Relaxed structures from a DFT study of interstitial H at the coincidence interface of Al-terminated θ-CuAl2(001) with O-terminated α-quartz SiO2(0001)

They can include metastable forms and reference structures, such as a clean host or a free molecule. Learned potentials proposed many of the starting structures, and made any amorphous part.

A slab (Al60Cu30HO60Si25, net moment 1.7 μB), relaxed in r2SCAN with the first 33 atoms held:
176
Lattice="6.0007 6.0007 0 -12.0015 6.0007 0 0 0 34.44" pbc="T T F"
Si 0.973 8.276 14.96
Si -8.948 5.575 15.169
Si -3.844 6.82 15.224
Si -0.735 3.488 15.343
Si -7.188 10.127 15.366
O -0.461 8.734 15.455
O -10.153 6.341 15.935
O -2.442 6.659 16.078
O 3.544 3.689 16.25
O -8.274 4.513 16.232
O -5.091 6.608 16.162
O 2.003 7.923 16.155
O 0.512 3.317 16.334
O -2.027 3.926 16.295
Al -1.923 8.589 16.326
O -5.868 10.186 16.315
Al -11.251 5.637 17.222
Cu -9.641 8.009 17.177
Al -3.192 2.905 17.411
Al -2.028 5.475 17.397
Cu 2.129 6.307 17.576
Al 0.736 4.32 17.81
Al -5.433 6.169 17.845
Al 3.356 4.197 17.956
Al -7.807 4.883 18.028
Cu -5.854 8.768 18.124
Cu 0.384 1.928 18.578
Cu -5.693 3.621 18.627
Al 4.371 6.695 18.581
Al -0.073 6.829 18.58
Al -7.758 7.617 18.769
Cu -3.624 4.786 19.001
Al -4.044 9.908 18.999
O -8.605 7.8 6.536
O -3.498 9.716 6.5
O -0.249 0.685 6.575
O -3.264 3.976 6.569
O 1.543 5.707 6.672
O -10.895 6.518 7.413
O -6.263 7.831 7.611
O -2.167 4.129 7.744
O 2.669 5.836 7.819
Si -4.073 9.256 7.904
Si -7.905 7.769 7.986
Si -3.747 4.034 8.112
O -5.75 9.106 8.076
Si -0.335 0.581 8.186
Si 1.141 5.426 8.214
O -3.458 7.807 8.33
O -4.452 5.333 8.737
O -4.34 2.751 8.844
O 0.857 3.969 8.79
O -8.237 6.423 8.815
O 5.201 5.308 8.992
O -8.239 9.002 8.991
O -0.684 1.851 9.097
O 0.29 6.519 9.053
O -3.819 10.297 9.145
Si -3.896 6.706 9.4
Si -0.029 3.116 9.836
Si -7.514 10.154 9.837
Si -8.951 5.439 9.858
Si 0.897 7.783 9.876
O -2.596 6.332 10.292
O -1.211 4.042 10.403
O -5.058 7.265 10.376
O 3.324 4.898 10.69
O -0.261 8.588 10.65
O -7.793 4.75 10.751
O -9.931 6.254 10.876
O 1.949 7.184 10.942
O -6.459 9.519 10.896
O 0.882 2.594 11.071
Si -1.937 5.21 11.224
Si -5.687 8.237 11.476
Si -6.907 3.725 11.588
Si 2.693 5.965 11.696
Si -10.465 7.374 11.903
O -3.103 4.443 12.048
O -0.882 5.974 12.18
O -5.737 4.554 12.346
O -6.723 7.332 12.34
O -4.51 8.784 12.452
O 1.607 5.116 12.573
O 3.806 6.692 12.606
O -1.876 9.015 12.704
O -9.252 7.949 12.83
O 0.416 0.742 12.904
Si -4.311 4.619 13.086
Si 0.268 5.689 13.272
Si -3.317 9.238 13.384
Si -7.78 7.762 13.474
Si -1.005 0.797 13.672
O -4.024 6.044 13.836
O -9.487 4.76 13.883
O 0.761 7.034 13.977
O -7.144 9.104 14.12
O -4.252 3.468 14.194
O -0.401 4.702 14.352
O -1.114 2.177 14.515
O -7.862 6.651 14.662
O 4.767 5.63 14.765
O -3.392 8.397 14.839
Cu -1.885 8.475 18.874
Cu -9.754 6.35 19.201
Cu -1.045 4.266 19.503
Cu -4.094 7.398 19.546
Cu 2.031 7.687 19.589
Cu -7.023 10.353 19.691
Al -2.123 6.317 20.625
Al 0.943 5.437 20.751
Al -0.211 2.276 20.884
Al 2.865 3.502 20.905
Al -5.134 5.41 20.875
Al -6.024 8.332 20.852
Al -0.115 8.4 20.886
Al -3.124 3.505 21.027
Al -7.948 6.348 21.066
Al 3.886 6.292 21.063
Al -2.885 9.22 21.121
Al -4.9 11.151 21.141
Cu -10.083 7.37 21.86
Cu -1.031 4.392 21.981
Cu 1.904 7.399 22.043
Cu -7.001 4.36 22.142
Cu -4.053 7.319 22.107
Cu -7.021 10.313 22.109
Al 1.016 3.388 23.143
Al -0.102 0.412 23.235
Al -2.016 2.31 23.238
Al -3.067 5.325 23.229
Al -0.088 6.396 23.209
Al -8.023 8.287 23.209
Al -5 3.429 23.321
Al -9.07 5.284 23.323
Al 2.877 5.283 23.313
Al -4.995 9.364 23.324
Al -6.078 6.388 23.357
Al -1.97 8.298 23.418
Cu -1.017 4.339 24.374
Cu -10.057 7.357 24.374
Cu -4.042 7.349 24.528
Cu 1.957 7.358 24.46
Cu -7.047 10.334 24.486
Cu -7.024 4.349 24.62
Al -0.096 2.289 25.546
Al -3.066 3.427 25.581
Al 2.882 3.396 25.591
Al 1.006 5.306 25.588
Al -8.017 6.434 25.647
Al -1.961 6.365 25.583
Al 4.008 6.391 25.635
Al -5 11.322 25.606
Al -6.107 8.313 25.702
Al -0.049 8.278 25.724
Al -3.101 9.413 25.734
Al -4.975 5.322 25.757
Cu -1.02 4.316 26.81
Cu -10.087 7.387 26.835
Cu 1.982 7.346 26.937
Cu -7.055 10.361 26.93
Cu -4.063 7.385 26.999
Cu -7.013 4.315 27.131
Al -1.916 2.27 27.836
Al 0.984 3.4 27.846
Al -0.086 0.408 27.883
Al -4.683 3.522 27.852
Al 2.838 5.235 27.853
Al -9.16 5.438 27.926
Al -2.921 5.369 27.948
Al 0.013 6.217 27.949
Al -6.245 6.563 27.896
Al -1.891 7.995 27.884
Al -8.113 8.367 27.917
Al -4.927 9.539 27.885
H -1.313 9.513 28.528

A slab (Al60Cu30HO60Si25, net moment 1.7 μB), relaxed in r2SCAN with the first 33 atoms held:
176
Lattice="6.0007 6.0007 0 -12.0015 6.0007 0 0 0 34.44" pbc="T T F"
Si 0.973 8.276 14.96
Si -8.948 5.575 15.169
Si -3.844 6.82 15.224
Si -0.735 3.488 15.343
Si -7.188 10.127 15.366
O -0.461 8.734 15.455
O -10.153 6.341 15.935
O -2.442 6.659 16.078
O 3.544 3.689 16.25
O -8.274 4.513 16.232
O -5.091 6.608 16.162
O 2.003 7.923 16.155
O 0.512 3.317 16.334
O -2.027 3.926 16.295
Al -1.923 8.589 16.326
O -5.868 10.186 16.315
Al -11.251 5.637 17.222
Cu -9.641 8.009 17.177
Al -3.192 2.905 17.411
Al -2.028 5.475 17.397
Cu 2.129 6.307 17.576
Al 0.736 4.32 17.81
Al -5.433 6.169 17.845
Al 3.356 4.197 17.956
Al -7.807 4.883 18.028
Cu -5.854 8.768 18.124
Cu 0.384 1.928 18.578
Cu -5.693 3.621 18.627
Al 4.371 6.695 18.581
Al -0.073 6.829 18.58
Al -7.758 7.617 18.769
Cu -3.624 4.786 19.001
Al -4.044 9.908 18.999
O -8.609 7.802 6.535
O -3.503 9.716 6.499
O -0.244 0.697 6.579
O -3.261 3.978 6.57
O 1.534 5.705 6.674
O -10.894 6.527 7.422
O -6.268 7.829 7.605
O -2.167 4.126 7.749
O 2.663 5.832 7.818
Si -4.077 9.254 7.903
Si -7.909 7.768 7.986
Si -3.749 4.032 8.112
O -5.754 9.101 8.077
Si -0.337 0.583 8.189
Si 1.135 5.422 8.216
O -3.461 7.806 8.328
O -4.453 5.331 8.738
O -4.347 2.749 8.838
O 0.851 3.964 8.79
O -8.237 6.421 8.815
O 5.199 5.304 8.984
O -8.241 9 8.992
O -0.691 1.847 9.107
O 0.287 6.515 9.058
O -3.823 10.296 9.143
Si -3.897 6.705 9.399
Si -0.032 3.114 9.839
Si -7.515 10.153 9.836
Si -8.954 5.438 9.856
Si 0.895 7.782 9.874
O -2.596 6.332 10.291
O -1.212 4.041 10.407
O -5.058 7.266 10.375
O 3.325 4.9 10.688
O -0.261 8.588 10.651
O -7.797 4.747 10.75
O -9.933 6.254 10.875
O 1.952 7.188 10.939
O -6.46 9.521 10.895
O 0.881 2.594 11.073
Si -1.94 5.211 11.225
Si -5.688 8.238 11.475
Si -6.909 3.724 11.589
Si 2.693 5.967 11.694
Si -10.466 7.373 11.903
O -3.107 4.444 12.046
O -0.886 5.975 12.183
O -5.741 4.555 12.348
O -6.725 7.333 12.339
O -4.512 8.784 12.452
O 1.604 5.119 12.568
O 3.804 6.693 12.607
O -1.878 9.013 12.704
O -9.253 7.947 12.831
O 0.414 0.739 12.904
Si -4.314 4.62 13.085
Si 0.267 5.69 13.271
Si -3.318 9.238 13.384
Si -7.78 7.762 13.475
Si -1.006 0.797 13.673
O -4.026 6.045 13.836
O -9.487 4.76 13.883
O 0.762 7.034 13.977
O -7.145 9.104 14.12
O -4.252 3.468 14.193
O -0.4 4.701 14.352
O -1.113 2.177 14.515
O -7.861 6.65 14.662
O 4.766 5.63 14.765
O -3.393 8.397 14.839
Cu -1.888 8.472 18.875
Cu -9.755 6.351 19.2
Cu -1.041 4.259 19.504
Cu -4.095 7.397 19.55
Cu 2.031 7.691 19.584
Cu -7.019 10.352 19.69
Al -2.122 6.315 20.625
Al 0.948 5.435 20.753
Al -0.215 2.269 20.888
Al 2.872 3.495 20.905
Al -5.134 5.412 20.873
Al -6.026 8.33 20.855
Al -0.113 8.4 20.884
Al -3.123 3.505 21.029
Al -7.95 6.348 21.065
Al 3.885 6.29 21.062
Al -2.886 9.222 21.125
Al -4.9 11.154 21.14
Cu -10.083 7.369 21.86
Cu -1.026 4.391 21.979
Cu 1.906 7.4 22.038
Cu -6.999 4.358 22.136
Cu -4.051 7.317 22.112
Cu -7.019 10.313 22.11
Al 1.012 3.38 23.145
Al -0.102 0.412 23.234
Al -2.011 2.313 23.236
Al -3.055 5.33 23.235
Al -0.088 6.398 23.205
Al -8.028 8.285 23.211
Al -4.993 3.431 23.316
Al -9.07 5.276 23.326
Al 2.871 5.281 23.308
Al -6.083 6.384 23.349
Al -4.99 9.363 23.323
Al -1.974 8.292 23.424
Cu -1.009 4.341 24.377
Cu -10.066 7.349 24.379
Cu 1.957 7.353 24.45
Cu -4.058 7.34 24.536
Cu -7.051 10.339 24.483
Cu -7.019 4.349 24.613
Al -0.1 2.287 25.551
Al -3.057 3.414 25.583
Al 2.877 3.381 25.589
Al 1.007 5.297 25.591
Al -1.992 6.347 25.596
Al -8.036 6.43 25.643
Al 3.996 6.4 25.633
Al -4.991 11.302 25.621
Al -6.136 8.317 25.672
Al -0.071 8.259 25.691
Al -3.09 9.406 25.75
Al -4.985 5.302 25.765
Cu -1.019 4.324 26.827
Cu 1.967 7.337 26.925
Cu -10.088 7.352 26.852
Cu -7.068 10.371 26.915
Cu -4.112 7.352 26.993
Cu -7.013 4.322 27.121
Al 2.827 5.227 27.844
Al -0.116 0.418 27.868
Al -1.937 2.288 27.853
Al -4.675 3.449 27.916
Al 0.983 3.382 27.854
Al -9.159 5.345 27.916
Al -2.954 5.346 27.94
Al -0.063 6.314 27.897
Al -6.331 6.642 27.859
Al -1.968 8.082 27.879
Al -4.979 9.493 27.898
Al -8.187 8.44 27.962
H -6.344 3.695 28.487

A slab (Al60Cu30HO60Si25, net moment 1.7 μB), relaxed in r2SCAN with the first 33 atoms held:
176
Lattice="6.0007 6.0007 0 -12.0015 6.0007 0 0 0 34.44" pbc="T T F"
Si 0.973 8.276 14.96
Si -8.948 5.575 15.169
Si -3.844 6.82 15.224
Si -0.735 3.488 15.343
Si -7.188 10.127 15.366
O -0.461 8.734 15.455
O -10.153 6.341 15.935
O -2.442 6.659 16.078
O 3.544 3.689 16.25
O -8.274 4.513 16.232
O -5.091 6.608 16.162
O 2.003 7.923 16.155
O 0.512 3.317 16.334
O -2.027 3.926 16.295
Al -1.923 8.589 16.326
O -5.868 10.186 16.315
Al -11.251 5.637 17.222
Cu -9.641 8.009 17.177
Al -3.192 2.905 17.411
Al -2.028 5.475 17.397
Cu 2.129 6.307 17.576
Al 0.736 4.32 17.81
Al -5.433 6.169 17.845
Al 3.356 4.197 17.956
Al -7.807 4.883 18.028
Cu -5.854 8.768 18.124
Cu 0.384 1.928 18.578
Cu -5.693 3.621 18.627
Al 4.371 6.695 18.581
Al -0.073 6.829 18.58
Al -7.758 7.617 18.769
Cu -3.624 4.786 19.001
Al -4.044 9.908 18.999
O -8.609 7.802 6.535
O -3.506 9.718 6.498
O -0.245 0.701 6.58
O -3.257 3.979 6.571
O 1.531 5.707 6.674
O -10.895 6.529 7.422
O -6.269 7.829 7.607
O -2.168 4.123 7.755
O 2.661 5.834 7.817
Si -4.078 9.255 7.902
Si -7.911 7.769 7.986
Si -3.751 4.033 8.111
O -5.755 9.102 8.076
Si -0.337 0.584 8.19
Si 1.134 5.421 8.216
O -3.461 7.807 8.327
O -4.454 5.332 8.736
O -4.358 2.75 8.831
O 0.852 3.963 8.789
O -8.239 6.422 8.815
O 5.199 5.304 8.983
O -8.242 9.001 8.991
O -0.692 1.846 9.11
O 0.286 6.512 9.061
O -3.824 10.297 9.143
Si -3.897 6.706 9.398
Si -0.031 3.114 9.84
Si -7.516 10.154 9.835
Si -8.954 5.437 9.857
Si 0.894 7.782 9.873
O -2.596 6.332 10.288
O -1.209 4.043 10.41
O -5.058 7.266 10.375
O -7.796 4.745 10.748
O 3.325 4.902 10.687
O -0.261 8.586 10.654
O -9.932 6.252 10.877
O 1.957 7.193 10.934
O -6.461 9.52 10.895
O 0.883 2.593 11.073
Si -1.94 5.212 11.225
Si -5.689 8.239 11.475
Si -6.909 3.724 11.589
Si 2.693 5.97 11.692
Si -10.466 7.372 11.904
O -3.109 4.445 12.044
O -0.891 5.979 12.186
O -5.742 4.555 12.349
O -6.725 7.333 12.338
O -4.513 8.785 12.452
O 1.601 5.122 12.561
O 3.803 6.694 12.607
O -1.879 9.014 12.704
O -9.253 7.947 12.832
O 0.413 0.74 12.904
Si -4.315 4.619 13.085
Si 0.265 5.691 13.27
Si -3.319 9.239 13.384
Si -7.78 7.762 13.475
Si -1.007 0.797 13.673
O -4.026 6.044 13.836
O -9.488 4.761 13.883
O 0.762 7.032 13.979
O -7.144 9.104 14.121
O -4.252 3.467 14.192
O -0.399 4.699 14.35
O -1.114 2.176 14.516
O -7.861 6.65 14.662
O 4.765 5.63 14.765
O -3.394 8.397 14.839
Cu -1.885 8.473 18.864
Cu -9.748 6.339 19.171
Cu -1.03 4.276 19.529
Cu -4.086 7.401 19.543
Cu 2.04 7.705 19.587
Cu -7.028 10.353 19.692
Al -2.113 6.316 20.645
Al 0.939 5.441 20.772
Al -6.025 8.334 20.845
Al -0.185 2.303 20.915
Al 2.859 3.502 20.921
Al -5.125 5.418 20.853
Al -0.107 8.396 20.876
Al -3.094 3.518 21.044
Al 3.901 6.307 21.069
Al -7.97 6.376 21.059
Al -2.887 9.226 21.11
Al -4.902 11.178 21.137
Cu -10.085 7.383 21.914
Cu -1.016 4.395 22.046
Cu 1.919 7.408 22.039
Cu -6.996 4.374 22.085
Cu -4.042 7.317 22.092
Cu -7.019 10.324 22.107
Al 0.996 3.384 23.236
Al -0.075 6.387 23.243
Al -8.044 8.301 23.229
Al -0.1 0.424 23.26
Al -1.997 2.338 23.29
Al -4.987 3.449 23.28
Al -9.087 5.311 23.304
Al -3.036 5.335 23.273
Al 2.874 5.281 23.309
Al -6.084 6.414 23.297
Al -4.985 9.367 23.304
Al -1.965 8.277 23.374
Cu 1.951 7.362 24.437
Cu -7.046 4.375 24.505
Cu -1.023 4.367 24.513
Cu -4.048 7.338 24.503
Cu -10.074 7.355 24.457
Cu -7.028 10.34 24.475
Al -3.093 3.399 25.641
Al 2.935 3.373 25.62
Al 1.041 5.309 25.628
Al 4.009 6.414 25.605
Al -0.115 8.308 25.615
Al -0.082 2.323 25.688
Al -5.004 5.282 25.675
Al -8.027 6.423 25.658
Al -2.005 6.39 25.706
Al -6.113 8.294 25.66
Al -3.112 9.403 25.663
Al -4.999 11.308 25.651
Cu -7.066 4.368 26.943
Cu 1.919 7.323 26.885
Cu -7.028 10.354 26.904
Cu -1.032 4.342 27.035
Cu -10.066 7.344 26.961
Cu -4.07 7.325 26.953
Al -0.174 0.441 27.864
Al -2.074 2.23 27.899
Al -5.05 3.342 27.918
Al 1.258 3.496 27.874
Al -9.16 5.243 27.892
Al -3.247 5.173 27.869
Al 3.014 5.383 27.937
Al -6.184 6.47 27.884
Al -0.164 6.574 27.875
Al -8 8.327 27.923
Al -2.044 8.344 27.937
Al -4.984 9.398 27.907
H -0.174 4.667 28.394
